Relaxed surfaces of Ge3N4 (Cmcm)

Miller indices refer to the conventional cell with roughly a = 2.9 Å, b = 9.2 Å, c = 9.7 Å. A slab's termination, or an adsorbate's site, needn't be the most stable one. Unless it was free, the lattice is the bulk crystal's, which may come from another functional.

A (112) slab (30 Ge and 40 N atoms), relaxed in r2SCAN with the first 22 atoms held:
70
Lattice="4.9547 0 0 1.6341 11.0424 0 0 0 25.7847" pbc="T T F"
Ge 2.144 5.256 11.072
Ge 2.702 8.573 11.439
Ge 1.327 0.891 11.729
N 5.36 4.393 11.691
N 1.281 6.928 11.724
Ge 5.314 10.429 11.686
Ge 3.94 2.748 11.975
Ge 4.497 6.064 12.342
N 4.543 0.803 12.787
N 2.236 2.267 12.822
N 2.912 4.988 12.892
N 3.729 10.509 12.892
N 3.589 7.708 12.962
N 6.236 9.172 12.998
Ge 1.327 3.911 13.443
Ge 1.885 7.227 13.81
N 4.543 3.047 14.061
N 5.419 5.582 14.094
Ge 4.497 9.084 14.056
Ge 2.144 10.588 14.099
Ge 3.123 1.402 14.345
Ge 3.68 4.719 14.712
N 5.766 7.023 6.334
Ge 0.645 1.975 6.837
N 3.051 5.248 7.233
Ge 4.872 8.78 7.304
Ge 4.779 5.877 7.455
Ge 2.151 6.997 7.737
N 3.97 10.335 7.846
N 5.045 3.603 8.009
N 2.244 2.206 8.076
N 1.51 8.797 8.086
N 4.881 0.754 8.197
N 3.885 7.497 8.16
Ge 3.25 3.805 8.292
Ge 3.153 0.702 8.716
Ge 2.345 10.225 8.744
N 1.064 6.148 9.043
Ge 1.049 2.954 9.463
Ge 4.866 7.351 9.873
N 2.623 3.758 10.081
N 2.795 0.645 10.526
N 2.015 10.139 10.608
N 5.124 2 10.685
N 3.646 6.299 10.681
N 4.416 8.933 10.66
N 1.408 1.042 15.125
N 2.178 3.676 15.103
N 5.655 7.975 15.099
N 5.443 10.878 15.177
N 3.029 9.33 15.259
N 3.201 6.217 15.703
Ge 0.958 2.624 15.912
Ge 4.775 7.021 16.322
N 4.76 3.827 16.742
Ge 5.113 10.792 17.041
Ge 2.671 9.273 17.069
Ge 2.574 6.17 17.493
N 1.939 2.478 17.625
N 5.897 9.221 17.588
N 4.314 1.178 17.699
N 3.58 7.769 17.709
N 5.734 6.372 17.776
N 3.488 10.682 17.939
Ge 3.673 2.978 18.048
Ge 1.045 4.098 18.33
Ge 0.952 1.195 18.481
N 2.773 4.727 18.552
Ge 5.179 8 18.947
N 5.013 2.952 19.451

A (112) slab (30 Ge and 40 N atoms), relaxed in r2SCAN with the first 24 atoms held:
70
Lattice="4.9547 0 0 1.6341 11.0424 0 0 0 25.8914" pbc="T T F"
Ge 3.94 2.748 10.843
Ge 4.497 6.064 11.21
N 4.543 0.803 11.655
N 2.236 2.267 11.691
N 2.912 4.988 11.761
N 3.589 7.708 11.83
N 3.729 10.509 11.761
N 6.236 9.172 11.866
Ge 1.327 3.911 12.311
Ge 1.885 7.227 12.678
N 4.543 3.047 12.929
Ge 4.497 9.084 12.924
N 5.419 5.582 12.962
Ge 2.144 10.588 12.967
Ge 3.123 1.402 13.214
Ge 3.68 4.719 13.581
N 5.36 10.5 14.025
N 1.418 0.921 14.061
N 2.095 3.642 14.131
N 2.912 9.163 14.131
N 2.772 6.363 14.201
N 5.419 7.826 14.236
Ge 0.51 2.565 14.681
Ge 1.068 5.882 15.048
N 3.165 10.484 6.55
N 4.136 4.353 6.688
N 4.335 7.363 7.101
N 1.401 2.155 7.43
Ge 0.466 0.533 7.521
Ge 3.434 8.997 7.484
Ge 3.423 5.738 7.589
Ge 5.456 3.728 7.726
Ge 3.121 1.72 7.959
N 1.639 5.176 8.124
N 2.03 8.408 8.479
Ge 5.444 7.53 8.651
N 4.001 3.014 8.979
N 4.431 9.014 9.293
N 1.98 11.02 9.322
N 2.811 0.747 9.488
N 3.584 6.224 9.513
Ge 1.965 5.257 9.968
Ge 2.929 8.066 10.056
Ge 5.42 10.386 10.332
N 1.11 6.868 10.392
Ge 1.376 0.801 10.663
N 5.425 4.256 10.691
Ge 3.733 7.761 15.081
N 4.56 4.476 15.214
N 3.843 1.908 15.631
Ge 2.156 0.705 15.802
Ge 6.213 9.767 15.802
Ge 2.991 3.673 16.084
N 1.442 2.4 16.44
N 4.596 10.266 16.474
N 1.799 5.159 16.702
N 3.947 7.086 16.821
N 0.693 0.007 17.019
N 1.42 8.314 16.96
Ge 4.742 1.648 17.305
Ge 2.28 6.826 17.504
N 4.053 3.594 17.845
Ge 4.964 7.966 18.153
Ge 3.933 10.513 18.174
Ge 5.607 4.688 18.281
N 3.31 1.105 18.574
N 0.972 6.473 18.845
Ge 2.788 2.77 18.976
N 4.082 9.087 19.219
N 1.293 3.467 19.458
